Relaxed crystal structures

CdMn3O6 (R3), relaxed in r2SCAN+U:
{"group": "R3", "cell": {"a": 5.091, "c": 14.418}, "sites": [["Cd", "3a", 0, 0, 0.366], ["Mn", "3a", 0, 0, 0.6367], ["Mn", "3a", 0, 0, 0.1582], ["Mn", "3a", 0, 0, 0.8383], ["O", "9b", 0.3218, 0.0195, 0.2365], ["O", "9b", 0.6815, 0.9436, 0.7549]]}

CdMnO3 (R-3), relaxed in r2SCAN+U:
{"group": "R-3", "cell": {"a": 5.117, "c": 14.916}, "sites": [["Cd", "6c", 0, 0, 0.3658], ["Mn", "6c", 0, 0, 0.1613], ["O", "18f", 0.3221, 0.0466, 0.238]]}

CdMn3O6 (R-3), relaxed in r2SCAN+U:
{"group": "R-3", "cell": {"a": 5.087, "c": 28.991}, "sites": [["Cd", "6c", 0, 0, 0.4325], ["Mn", "6c", 0, 0, 0.068], ["Mn", "6c", 0, 0, 0.1699], ["Mn", "6c", 0, 0, 0.3301], ["O", "18f", 0.3192, 0.051, 0.129], ["O", "18f", 0.6782, 0.9732, 0.3695]]}
